Relaxed structures from a DFT study of HN(CH3)2 adsorbed on Si-terminated CoSi2(111)

They can include metastable forms and reference structures, such as a clean host or a free molecule. Learned potentials proposed many of the starting structures, and made any amorphous part.

A slab (C2Co36H7NSi72), relaxed in rev-vdW-DF2 with the first 54 atoms held:
118
Lattice="11.3475 0 0 -5.6737 9.8272 0 0 0 27.5" pbc="T T F"
Si 0 2.184 6
Si 3.783 2.184 6
Si 7.565 2.184 6
Si -1.891 5.46 6
Si 1.891 5.46 6
Si 5.674 5.46 6
Si -3.782 8.735 6
Si 0 8.735 6
Si 3.783 8.735 6
Co 1.891 1.092 6.772
Co 5.674 1.092 6.772
Co 9.456 1.092 6.772
Co 0 4.368 6.772
Co 3.783 4.368 6.772
Co 7.565 4.368 6.772
Co -1.891 7.643 6.772
Co 1.891 7.643 6.772
Co 5.674 7.643 6.772
Si 0 0 7.544
Si 3.783 0 7.544
Si 7.565 0 7.544
Si -1.891 3.276 7.544
Si 1.891 3.276 7.544
Si 5.674 3.276 7.544
Si -3.783 6.552 7.544
Si 0 6.552 7.544
Si 3.783 6.552 7.544
Si 1.891 1.092 9.088
Si 5.674 1.092 9.088
Si 9.456 1.092 9.088
Si 0 4.368 9.088
Si 3.783 4.368 9.088
Si 7.565 4.368 9.088
Si -1.891 7.643 9.088
Si 1.891 7.643 9.088
Si 5.674 7.643 9.088
Co 0 0 9.861
Co 3.783 0 9.861
Co 7.565 0 9.861
Co -1.891 3.276 9.861
Co 1.891 3.276 9.861
Co 5.674 3.276 9.861
Co -3.783 6.552 9.861
Co 0 6.552 9.861
Co 3.783 6.552 9.861
Si 0 2.184 10.633
Si 3.783 2.184 10.633
Si 7.565 2.184 10.633
Si -1.891 5.46 10.633
Si 1.891 5.46 10.633
Si 5.674 5.46 10.633
Si -3.782 8.735 10.633
Si 0 8.735 10.633
Si 3.783 8.735 10.633
Si -1.858 3.257 12.193
Si 1.926 3.255 12.193
Si 5.711 3.255 12.19
Si -3.749 6.532 12.192
Si 0.032 6.533 12.195
Si 3.818 6.533 12.193
Si -5.642 9.809 12.185
Si -1.859 9.808 12.192
Si 1.924 9.808 12.194
Co 0.029 2.168 12.941
Co 3.819 2.167 12.931
Co 7.596 2.166 12.936
Co -1.862 5.444 12.943
Co 1.922 5.442 12.94
Co 5.707 5.437 12.932
Co -3.752 8.717 12.94
Co 0.028 8.718 12.943
Co 3.812 8.718 12.942
Si 1.915 1.077 13.695
Si 5.701 1.079 13.715
Si 9.484 1.076 13.711
Si 0.024 4.354 13.71
Si 3.81 4.352 13.707
Si 7.59 4.351 13.716
Si -1.867 7.629 13.716
Si 1.916 7.63 13.71
Si 5.699 7.63 13.697
Si 3.815 2.168 15.244
Si 5.705 5.439 15.245
Si 0.022 2.172 15.265
Si 7.593 2.169 15.253
Si -1.869 5.446 15.262
Si 1.917 5.446 15.255
Si -3.76 8.721 15.265
Si 0.022 8.722 15.261
Si 3.806 8.722 15.266
Co 1.913 1.08 15.984
Co 5.699 1.081 16.02
Co 9.486 1.076 16.014
Co 0.021 4.359 16.014
Co 3.813 4.35 16.009
Co 7.589 4.351 16.023
Co -1.87 7.631 16.023
Co 1.91 7.63 16.013
Co 5.695 7.63 15.988
Si 3.795 -0.001 16.682
Si -1.873 3.259 16.692
Si 1.916 3.267 16.654
Si 5.693 3.265 16.696
Si -3.777 6.541 16.687
Si 0.019 6.542 16.695
Si 3.804 6.534 16.658
Si -5.652 9.817 16.738
Si 1.912 9.821 16.684
H -4.723 9.042 18.849
N -5.516 9.696 18.75
H 4.421 8.124 18.896
H 1.456 1.518 19.009
H -0.287 1.885 19.171
H 3.782 9.762 19.226
C 0.502 1.156 19.407
C 4.633 9.086 19.38
H 0.566 1.016 20.496
H 4.808 8.939 20.456

A slab (C2Co36H7NSi72), relaxed in rev-vdW-DF2 with the first 54 atoms held:
118
Lattice="11.3475 0 0 -5.6737 9.8272 0 0 0 27.5" pbc="T T F"
Si 0 2.184 6
Si 3.783 2.184 6
Si 7.565 2.184 6
Si -1.891 5.46 6
Si 1.891 5.46 6
Si 5.674 5.46 6
Si -3.782 8.735 6
Si 0 8.735 6
Si 3.783 8.735 6
Co 1.891 1.092 6.772
Co 5.674 1.092 6.772
Co 9.456 1.092 6.772
Co 0 4.368 6.772
Co 3.783 4.368 6.772
Co 7.565 4.368 6.772
Co -1.891 7.643 6.772
Co 1.891 7.643 6.772
Co 5.674 7.643 6.772
Si 0 0 7.544
Si 3.783 0 7.544
Si 7.565 0 7.544
Si -1.891 3.276 7.544
Si 1.891 3.276 7.544
Si 5.674 3.276 7.544
Si -3.783 6.552 7.544
Si 0 6.552 7.544
Si 3.783 6.552 7.544
Si 1.891 1.092 9.088
Si 5.674 1.092 9.088
Si 9.456 1.092 9.088
Si 0 4.368 9.088
Si 3.783 4.368 9.088
Si 7.565 4.368 9.088
Si -1.891 7.643 9.088
Si 1.891 7.643 9.088
Si 5.674 7.643 9.088
Co 0 0 9.861
Co 3.783 0 9.861
Co 7.565 0 9.861
Co -1.891 3.276 9.861
Co 1.891 3.276 9.861
Co 5.674 3.276 9.861
Co -3.783 6.552 9.861
Co 0 6.552 9.861
Co 3.783 6.552 9.861
Si 0 2.184 10.633
Si 3.783 2.184 10.633
Si 7.565 2.184 10.633
Si -1.891 5.46 10.633
Si 1.891 5.46 10.633
Si 5.674 5.46 10.633
Si -3.782 8.735 10.633
Si 0 8.735 10.633
Si 3.783 8.735 10.633
Si -1.857 3.254 12.193
Si 1.928 3.254 12.19
Si 5.707 3.257 12.194
Si -3.75 6.533 12.195
Si 0.035 6.532 12.193
Si 3.816 6.533 12.192
Si -5.641 9.808 12.192
Si -1.858 9.808 12.193
Si 1.923 9.809 12.185
Co 0.036 2.167 12.932
Co 3.813 2.166 12.937
Co 7.594 2.167 12.942
Co -1.86 5.442 12.94
Co 1.924 5.437 12.931
Co 5.703 5.444 12.943
Co -3.754 8.719 12.943
Co 0.029 8.718 12.941
Co 3.814 8.718 12.94
Si 1.919 1.079 13.716
Si 5.702 1.076 13.711
Si 9.48 1.077 13.697
Si 0.028 4.352 13.707
Si 3.808 4.351 13.715
Si 7.589 4.353 13.71
Si -1.867 7.63 13.71
Si 1.917 7.63 13.695
Si 5.698 7.63 13.716
Si 0.033 2.167 15.245
Si 1.922 5.44 15.244
Si 3.81 2.167 15.253
Si 7.588 2.17 15.266
Si -1.866 5.445 15.255
Si 5.696 5.447 15.261
Si -3.76 8.723 15.262
Si 0.021 8.722 15.264
Si 3.806 8.723 15.265
Co 1.918 1.08 16.023
Co 5.703 1.074 16.014
Co 9.479 1.08 15.988
Co 0.031 4.351 16.009
Co 3.805 4.351 16.02
Co 7.587 4.358 16.013
Co -1.873 7.63 16.014
Co 1.913 7.631 15.985
Co 5.696 7.631 16.023
Si 0.012 0 16.687
Si -1.865 3.266 16.657
Si 1.911 3.264 16.696
Si 5.69 3.262 16.684
Si -3.764 6.54 16.696
Si 0.02 6.535 16.654
Si 3.789 6.541 16.683
Si -1.868 9.82 16.692
Si 1.911 9.814 16.739
N 2.082 9.758 18.752
H 8.432 1.931 18.896
H 3.04 9.387 18.851
H 1.28 7.817 19.011
H 6.691 1.684 19.224
H 0.107 9.157 19.172
C 7.698 1.275 19.38
C 1.128 8.827 19.409
H 7.911 1.195 20.456
H 1.281 8.839 20.498

A slab (C2Co36H7NSi72), relaxed in rev-vdW-DF2 with the first 54 atoms held:
118
Lattice="11.3475 0 0 -5.6737 9.8272 0 0 0 27.5" pbc="T T F"
Si 0 2.184 6
Si 3.783 2.184 6
Si 7.565 2.184 6
Si -1.891 5.46 6
Si 1.891 5.46 6
Si 5.674 5.46 6
Si -3.782 8.735 6
Si 0 8.735 6
Si 3.783 8.735 6
Co 1.891 1.092 6.772
Co 5.674 1.092 6.772
Co 9.456 1.092 6.772
Co 0 4.368 6.772
Co 3.783 4.368 6.772
Co 7.565 4.368 6.772
Co -1.891 7.643 6.772
Co 1.891 7.643 6.772
Co 5.674 7.643 6.772
Si 0 0 7.544
Si 3.783 0 7.544
Si 7.565 0 7.544
Si -1.891 3.276 7.544
Si 1.891 3.276 7.544
Si 5.674 3.276 7.544
Si -3.783 6.552 7.544
Si 0 6.552 7.544
Si 3.783 6.552 7.544
Si 1.891 1.092 9.088
Si 5.674 1.092 9.088
Si 9.456 1.092 9.088
Si 0 4.368 9.088
Si 3.783 4.368 9.088
Si 7.565 4.368 9.088
Si -1.891 7.643 9.088
Si 1.891 7.643 9.088
Si 5.674 7.643 9.088
Co 0 0 9.861
Co 3.783 0 9.861
Co 7.565 0 9.861
Co -1.891 3.276 9.861
Co 1.891 3.276 9.861
Co 5.674 3.276 9.861
Co -3.783 6.552 9.861
Co 0 6.552 9.861
Co 3.783 6.552 9.861
Si 0 2.184 10.633
Si 3.783 2.184 10.633
Si 7.565 2.184 10.633
Si -1.891 5.46 10.633
Si 1.891 5.46 10.633
Si 5.674 5.46 10.633
Si -3.782 8.735 10.633
Si 0 8.735 10.633
Si 3.783 8.735 10.633
Si -1.858 3.257 12.194
Si 1.923 3.257 12.185
Si 5.706 3.256 12.192
Si -3.745 6.53 12.19
Si 0.033 6.532 12.193
Si 3.817 6.531 12.193
Si -5.638 9.808 12.193
Si -1.858 9.808 12.192
Si 1.924 9.808 12.195
Co 0.029 2.167 12.942
Co 3.813 2.166 12.941
Co 7.593 2.167 12.943
Co -1.861 5.442 12.936
Co 1.921 5.443 12.941
Co 5.71 5.443 12.932
Co -3.75 8.713 12.933
Co 0.029 8.719 12.943
Co 3.813 8.718 12.94
Si 1.917 1.079 13.698
Si 5.698 1.078 13.716
Si 9.481 1.078 13.71
Si 0.028 4.352 13.711
Si 3.806 4.352 13.695
Si 7.592 4.354 13.715
Si -1.866 7.627 13.717
Si 1.915 7.63 13.71
Si 5.701 7.628 13.708
Si 5.706 5.443 15.244
Si -3.751 8.715 15.245
Si 0.024 2.171 15.267
Si 3.805 2.169 15.265
Si 7.587 2.17 15.261
Si -1.863 5.445 15.253
Si 1.914 5.448 15.264
Si 0.022 8.722 15.263
Si 3.808 8.721 15.256
Co 1.913 1.078 15.989
Co 5.696 1.079 16.023
Co 9.476 1.078 16.013
Co 0.03 4.352 16.013
Co 3.804 4.355 15.985
Co 7.59 4.356 16.02
Co -1.867 7.627 16.023
Co 1.913 7.635 16.014
Co 5.704 7.625 16.01
Si -1.871 3.269 16.683
Si 1.912 3.266 16.738
Si 5.686 3.275 16.682
Si -3.763 6.54 16.696
Si 0.018 6.535 16.693
Si 3.807 6.542 16.655
Si -5.651 9.809 16.659
Si -1.885 9.816 16.687
Si 1.91 9.817 16.696
N 2.039 3.14 18.751
H 0.583 1.609 18.88
H 2.815 2.468 18.851
H 3.377 4.757 19.019
H -0.007 3.261 19.23
H 1.643 5.167 19.17
C 0.824 2.558 19.375
C 2.411 4.418 19.411
H 0.996 2.393 20.449
H 2.465 4.276 20.5
